Relaxed structures: P63/mmc WSe2(0001) on R-3m Ge4As2Te7(0001)

12 cells of WSe2(0001) on 7 of Ge4As2Te7(0001), with [01-10] along [41-50]; the film is strained by −4.1% and −4.1% in the plane and +2.7% along its normal. The learned potential PET-MAD placed the film on the substrate, for up to three pairs of terminations. DFT then relaxed up to 6 Å on each side of the interface, with the rest of the substrate held and the rest of the film rigid, and the same atoms of each slab alone.

The interface (14 As, 28 Ge, 96 Se, 49 Te and 48 W atoms), relaxed in r2SCAN+rVV10:
235
Lattice="-2.0711 10.762 0 -8.2846 -7.1746 0 0 0 61.44" pbc="T T F"
Te -8.283 -7.174 6.776
Te -6.212 -3.586 6.776
Te -8.283 0.001 6.776
Te -4.141 0.001 6.776
Te -6.212 3.588 6.776
Te -2.07 3.588 6.776
Te -4.141 7.176 6.776
As -8.284 -4.783 8.313
As -6.213 -1.195 8.313
As -2.07 -1.195 8.313
As -8.284 2.392 8.313
As -4.141 2.392 8.313
As -6.213 5.979 8.313
As -2.07 5.979 8.313
Te -8.28 -2.39 10.149
Te -4.138 -2.39 10.149
Te -6.209 1.198 10.149
Te -2.067 1.198 10.149
Te -8.28 4.785 10.149
Te -4.138 4.785 10.149
Te -2.067 8.372 10.149
Ge -6.213 -3.587 11.813
Ge -8.285 0 11.813
Ge -4.142 0 11.813
Ge 0 0 11.813
Ge -6.213 3.587 11.813
Ge -2.071 3.587 11.813
Ge -4.142 7.175 11.813
Te -8.285 -4.783 13.609
Te -6.213 -1.196 13.609
Te -2.071 -1.196 13.609
Te -8.285 2.392 13.609
Te -4.142 2.392 13.609
Te -6.213 5.979 13.609
Te -2.071 5.979 13.609
Ge -8.285 -2.392 15.322
Ge -4.142 -2.392 15.322
Ge -6.213 1.196 15.322
Ge -2.071 1.196 15.322
Ge -8.285 4.783 15.322
Ge -4.142 4.783 15.322
Ge -2.071 8.37 15.322
Te -6.213 -3.587 17.082
Te -8.285 0 17.082
Te -4.142 0 17.082
Te 0 0 17.082
Te -6.213 3.587 17.082
Te -2.071 3.587 17.082
Te -4.142 7.175 17.082
Ge -8.285 -4.783 18.843
Ge -6.213 -1.196 18.843
Ge -2.071 -1.196 18.843
Ge -8.285 2.392 18.843
Ge -4.142 2.392 18.843
Ge -6.213 5.979 18.843
Ge -2.071 5.979 18.843
Te -8.285 -2.392 20.556
Te -4.142 -2.392 20.556
Te -6.213 1.196 20.556
Te -2.071 1.196 20.556
Te -8.285 4.783 20.556
Te -4.142 4.783 20.556
Te -2.071 8.37 20.556
Ge -6.213 -3.587 22.351
Ge -8.285 0 22.351
Ge -4.142 0 22.351
Ge 0 0 22.351
Ge -6.213 3.587 22.351
Ge -2.071 3.587 22.351
Ge -4.142 7.175 22.351
Te -8.293 -4.781 24.026
Te -6.219 -1.195 24.034
Te -2.072 -1.201 24.029
Te -8.284 2.397 24.026
Te -4.14 2.398 24.032
Te -6.212 5.977 24.031
Te -2.079 5.98 24.032
As -8.266 -2.401 25.876
As -4.141 -2.381 25.873
As -6.225 1.183 25.875
As -2.071 1.205 25.881
As -8.284 4.772 25.882
As -4.144 4.779 25.857
As -2.077 8.373 25.872
Te -8.28 -7.169 27.402
Te -6.214 -3.573 27.399
Te -8.267 -0.002 27.395
Te -4.153 0.003 27.399
Te -6.236 3.594 27.386
Te -2.069 3.569 27.385
Te -4.132 7.201 27.376
Se -8.456 -5.303 30.938
Se -7.426 -2.318 30.935
Se -4.31 -1.728 30.934
Se -6.384 0.674 30.93
Se -3.273 1.279 30.941
Se -8.454 3.06 30.936
Se -7.41 6.044 30.946
Se -3.282 9.633 30.941
Se -9.505 0.069 30.952
Se -5.337 3.664 30.963
Se -2.247 4.268 30.97
Se -4.313 6.639 30.973
W -4.657 0.072 32.648
W -8.799 -3.513 32.664
W -5.696 -2.918 32.652
W -7.765 -0.523 32.653
W -1.55 0.67 32.655
W -9.837 1.868 32.659
W -6.728 2.463 32.658
W -3.62 3.061 32.677
W -8.801 4.855 32.655
W -5.695 5.451 32.681
W -2.588 6.054 32.686
W -4.66 8.443 32.666
Se -8.454 -5.311 34.374
Se -7.417 -2.315 34.373
Se -4.319 -1.719 34.371
Se -9.481 0.081 34.383
Se -6.381 0.668 34.368
Se -3.276 1.258 34.377
Se -8.455 3.063 34.373
Se -5.352 3.652 34.39
Se -2.235 4.255 34.395
Se -7.429 6.054 34.38
Se -4.318 6.655 34.397
Se -3.277 9.641 34.376
Se -8.808 -3.513 37.679
Se -5.701 -2.915 37.679
Se -7.772 -0.523 37.679
Se -4.666 0.075 37.679
Se -1.559 0.673 37.679
Se -9.843 1.868 37.679
Se -6.737 2.466 37.679
Se -3.63 3.064 37.679
Se -8.808 4.858 37.679
Se -5.701 5.456 37.679
Se -2.594 6.053 37.679
Se -4.666 8.445 37.679
W -8.463 -5.306 39.396
W -7.428 -2.316 39.396
W -4.321 -1.719 39.396
W -9.499 0.075 39.396
W -6.392 0.673 39.396
W -3.285 1.271 39.396
W -8.463 3.064 39.396
W -5.356 3.662 39.396
W -2.25 4.26 39.396
W -7.428 6.054 39.396
W -4.321 6.652 39.396
W -3.285 9.641 39.396
Se -8.807 -3.512 41.114
Se -5.701 -2.914 41.114
Se -7.772 -0.523 41.114
Se -4.665 0.075 41.114
Se -1.558 0.673 41.114
Se -9.843 1.869 41.114
Se -6.736 2.467 41.114
Se -3.629 3.065 41.114
Se -8.807 4.858 41.114
Se -5.701 5.456 41.114
Se -2.594 6.054 41.114
Se -4.665 8.446 41.114
Se -8.465 -5.305 44.398
Se -7.429 -2.315 44.398
Se -4.322 -1.717 44.398
Se -9.5 0.076 44.398
Se -6.394 0.674 44.398
Se -3.287 1.272 44.398
Se -8.465 3.066 44.398
Se -5.358 3.664 44.398
Se -2.251 4.261 44.398
Se -7.429 6.055 44.398
Se -4.322 6.653 44.398
Se -3.287 9.642 44.398
W -8.809 -3.511 46.115
W -5.703 -2.913 46.115
W -7.774 -0.521 46.115
W -4.667 0.077 46.115
W -1.56 0.674 46.115
W -9.845 1.87 46.115
W -6.738 2.468 46.115
W -3.632 3.066 46.115
W -8.809 4.86 46.115
W -5.703 5.458 46.115
W -2.596 6.056 46.115
W -4.667 8.447 46.115
Se -8.464 -5.305 47.832
Se -7.428 -2.315 47.832
Se -4.321 -1.718 47.832
Se -9.499 0.076 47.832
Se -6.392 0.674 47.832
Se -3.286 1.272 47.832
Se -8.464 3.066 47.832
Se -5.357 3.663 47.832
Se -2.25 4.261 47.832
Se -7.428 6.055 47.832
Se -4.321 6.653 47.832
Se -3.286 9.642 47.832
Se -8.801 -3.521 51.187
Se -5.694 -2.923 51.187
Se -7.765 -0.532 51.187
Se -4.659 0.066 51.187
Se -1.552 0.664 51.187
Se -9.837 1.86 51.187
Se -6.73 2.458 51.187
Se -3.623 3.055 51.187
Se -8.801 4.849 51.187
Se -5.694 5.447 51.187
Se -2.588 6.045 51.187
Se -4.659 8.436 51.187
W -8.456 -5.313 52.902
W -7.42 -2.324 52.902
W -4.314 -1.726 52.902
W -9.491 0.068 52.902
W -6.385 0.666 52.902
W -3.278 1.264 52.902
W -8.456 3.057 52.902
W -5.349 3.655 52.902
W -2.242 4.253 52.902
W -7.42 6.047 52.902
W -4.314 6.645 52.902
W -3.278 9.634 52.902
Se -8.797 -3.52 54.624
Se -5.69 -2.922 54.624
Se -7.762 -0.53 54.624
Se -4.655 0.068 54.624
Se -1.548 0.666 54.624
Se -9.833 1.861 54.624
Se -6.726 2.459 54.624
Se -3.619 3.057 54.624
Se -8.797 4.851 54.624
Se -5.69 5.449 54.624
Se -2.584 6.047 54.624
Se -4.655 8.438 54.624

The strained slab of P63/mmc WSe2(0001) alone (96 Se and 48 W atoms), relaxed in r2SCAN+rVV10:
144
Lattice="-2.0711 10.762 0 -8.2846 -7.1746 0 0 0 38.4" pbc="T T F"
Se -8.457 -5.307 7.356
Se -7.423 -2.317 7.356
Se -4.315 -1.719 7.355
Se -9.493 0.074 7.356
Se -6.386 0.672 7.356
Se -3.279 1.269 7.356
Se -8.457 3.064 7.355
Se -5.351 3.662 7.356
Se -2.243 4.26 7.355
Se -7.422 6.053 7.356
Se -4.315 6.651 7.356
Se -3.28 9.641 7.356
W -8.803 -3.513 9.071
W -5.696 -2.915 9.07
W -7.767 -0.524 9.071
W -4.66 0.074 9.071
W -1.553 0.672 9.071
W -9.838 1.868 9.07
W -6.731 2.466 9.071
W -3.624 3.064 9.07
W -8.802 4.857 9.071
W -5.696 5.455 9.071
W -2.589 6.053 9.071
W -4.66 8.445 9.071
Se -8.457 -5.307 10.789
Se -7.42 -2.318 10.788
Se -4.316 -1.72 10.788
Se -9.493 0.075 10.788
Se -6.386 0.672 10.789
Se -3.28 1.271 10.788
Se -8.458 3.063 10.788
Se -5.35 3.661 10.788
Se -2.244 4.259 10.788
Se -7.422 6.054 10.788
Se -4.315 6.651 10.789
Se -3.278 9.64 10.788
Se -8.807 -3.513 14.123
Se -5.7 -2.915 14.123
Se -7.771 -0.523 14.123
Se -4.665 0.074 14.123
Se -1.558 0.672 14.123
Se -9.842 1.868 14.123
Se -6.736 2.466 14.123
Se -3.629 3.064 14.123
Se -8.807 4.858 14.123
Se -5.7 5.455 14.123
Se -2.593 6.053 14.123
Se -4.665 8.445 14.123
W -8.462 -5.306 15.841
W -7.427 -2.317 15.841
W -4.32 -1.719 15.841
W -9.498 0.075 15.841
W -6.391 0.673 15.841
W -3.284 1.271 15.841
W -8.462 3.064 15.841
W -5.355 3.662 15.841
W -2.249 4.26 15.841
W -7.427 6.054 15.841
W -4.32 6.652 15.841
W -3.284 9.641 15.841
Se -8.806 -3.512 17.558
Se -5.7 -2.914 17.558
Se -7.771 -0.523 17.558
Se -4.664 0.075 17.558
Se -1.557 0.673 17.558
Se -9.842 1.869 17.558
Se -6.735 2.467 17.558
Se -3.628 3.065 17.558
Se -8.806 4.858 17.558
Se -5.7 5.456 17.558
Se -2.593 6.054 17.558
Se -4.664 8.445 17.558
Se -8.464 -5.305 20.843
Se -7.428 -2.316 20.843
Se -4.321 -1.718 20.843
Se -9.499 0.076 20.843
Se -6.393 0.674 20.843
Se -3.286 1.272 20.843
Se -8.464 3.066 20.843
Se -5.357 3.663 20.843
Se -2.25 4.261 20.843
Se -7.428 6.055 20.843
Se -4.321 6.653 20.843
Se -3.286 9.642 20.843
W -8.808 -3.511 22.56
W -5.702 -2.913 22.56
W -7.773 -0.521 22.56
W -4.666 0.077 22.56
W -1.559 0.674 22.56
W -9.844 1.87 22.56
W -6.737 2.468 22.56
W -3.631 3.066 22.56
W -8.808 4.86 22.56
W -5.702 5.457 22.56
W -2.595 6.055 22.56
W -4.666 8.447 22.56
Se -8.463 -5.305 24.277
Se -7.427 -2.316 24.277
Se -4.32 -1.718 24.277
Se -9.498 0.076 24.277
Se -6.391 0.674 24.277
Se -3.285 1.272 24.277
Se -8.463 3.065 24.277
Se -5.356 3.663 24.277
Se -2.249 4.261 24.277
Se -7.427 6.055 24.277
Se -4.32 6.653 24.277
Se -3.285 9.642 24.277
Se -8.8 -3.521 27.631
Se -5.693 -2.924 27.631
Se -7.764 -0.532 27.631
Se -4.658 0.066 27.631
Se -1.551 0.664 27.631
Se -9.836 1.86 27.631
Se -6.729 2.457 27.631
Se -3.622 3.055 27.631
Se -8.8 4.849 27.631
Se -5.693 5.447 27.631
Se -2.587 6.045 27.631
Se -4.658 8.436 27.631
W -8.455 -5.313 29.347
W -7.419 -2.324 29.347
W -4.312 -1.726 29.347
W -9.49 0.068 29.347
W -6.384 0.666 29.347
W -3.277 1.264 29.347
W -8.455 3.057 29.347
W -5.348 3.655 29.347
W -2.241 4.253 29.347
W -7.419 6.047 29.347
W -4.312 6.644 29.347
W -3.277 9.634 29.347
Se -8.796 -3.52 31.068
Se -5.689 -2.922 31.068
Se -7.761 -0.531 31.068
Se -4.654 0.067 31.068
Se -1.547 0.665 31.068
Se -9.832 1.861 31.068
Se -6.725 2.459 31.068
Se -3.618 3.057 31.068
Se -8.796 4.85 31.068
Se -5.689 5.448 31.068
Se -2.583 6.046 31.068
Se -4.654 8.438 31.068
